Relaxed crystal structures

SbPO4 (P21/m), relaxed in vdW-DF3-opt2:
{"group": "P2_1/m", "cell": {"a": 5.044, "b": 6.857, "c": 4.723, "beta": 95.99}, "sites": [["Sb", "2e", 0.1676, 0.25, 0.1914], ["P", "2e", 0.612, 0.25, 0.7173], ["O", "2e", 0.3219, 0.25, 0.8099], ["O", "2e", 0.5627, 0.25, 0.3858], ["O", "4f", 0.7763, 0.072, 0.829]]}

AuPO4 (C2/c), relaxed in vdW-DF3-opt2:
{"group": "C2/c", "cell": {"a": 7.817, "b": 5.523, "c": 7.789, "beta": 97.03}, "sites": [["Au", "4c", 0.25, 0.25, 0], ["P", "4e", 0, 0.0785, 0.25], ["O", "8f", 0.0194, 0.2358, 0.0872], ["O", "8f", 0.1686, 0.9271, 0.282]]}

AuPO4 (Ibam), relaxed in vdW-DF3-opt2:
{"group": "Ibam", "cell": {"a": 4.053, "b": 8.244, "c": 8.987}, "sites": [["Au", "4c", 0, 0, 0], ["P", "4b", 0.5, 0, 0.25], ["O", "16k", 0.2856, 0.1142, 0.1508]]}

Hg2PO3F (Cm), relaxed in vdW-DF3-opt2:
{"group": "Cm", "cell": {"a": 7.553, "b": 9.005, "c": 4.644, "beta": 127.29}, "sites": [["Hg", "4b", 0.945, 0.3593, 0.88], ["P", "2a", -0.0676, 0, -0.0699], ["O", "4b", 0.0726, 0.1384, 0.9898], ["O", "2a", 0.6914, 0, 0.6095], ["F", "2a", -0.0646, 0, 0.2791]]}

Hg2PO3F (P1), relaxed in vdW-DF3-opt2:
{"group": "P1", "cell": {"a": 6.351, "b": 5.343, "c": 6.063, "alpha": 84.59, "beta": 139.19, "gamma": 81.22}, "sites": [["Hg", "1a", 0.342, 0.273, 0.883], ["Hg", "1a", 0.5572, 0.4703, 0.7074], ["P", "1a", 0.0499, -0.147, -0.0788], ["O", "1a", 0.3908, 0.6182, 1.209], ["O", "1a", 1.0861, 0.1323, 0.9541], ["O", "1a", 0.7734, 0.824, 0.8534], ["F", "1a", -0.0775, 0.8602, 0.5681]]}

HgPO2F2 (P-1), relaxed in vdW-DF3-opt2:
{"group": "P-1", "cell": {"a": 5.68, "b": 4.859, "c": 7.878, "alpha": 75.96, "beta": 88.12, "gamma": 68.17}, "sites": [["Hg", "2i", 0.2059, 0.7986, 0.0813], ["P", "2i", 0.7869, 0.4929, 0.3085], ["O", "2i", 0.5975, 0.5067, 0.172], ["O", "2i", 0.0593, 0.3908, 0.27], ["F", "2i", 0.6908, 0.8125, 0.3523], ["F", "2i", 0.7512, 0.2915, 0.4871]]}

Hg2HPO4 (C2), relaxed in vdW-DF3-opt2:
{"group": "C2", "cell": {"a": 8.204, "b": 6.703, "c": 4.6, "beta": 102.27}, "sites": [["Hg", "4c", 0.367, 0.03, 0.2948], ["P", "2a", 0, 0.0567, 0], ["O", "4c", 0.1561, 0.1842, 0.9811], ["O", "4c", 0.0538, 0.9201, 0.2782], ["H", "2b", 0, 0.9363, 0.5]]}

AuPO3 (C2221), relaxed in vdW-DF3-opt2:
{"group": "C222_1", "cell": {"a": 7.485, "b": 9.639, "c": 4.234}, "sites": [["Au", "4b", 0, 0.6097, 0.25], ["P", "4a", 0.134, 0, 0], ["O", "8c", 0.2313, 0.1206, 0.1492], ["O", "4b", 0, 0.9294, 0.25]]}
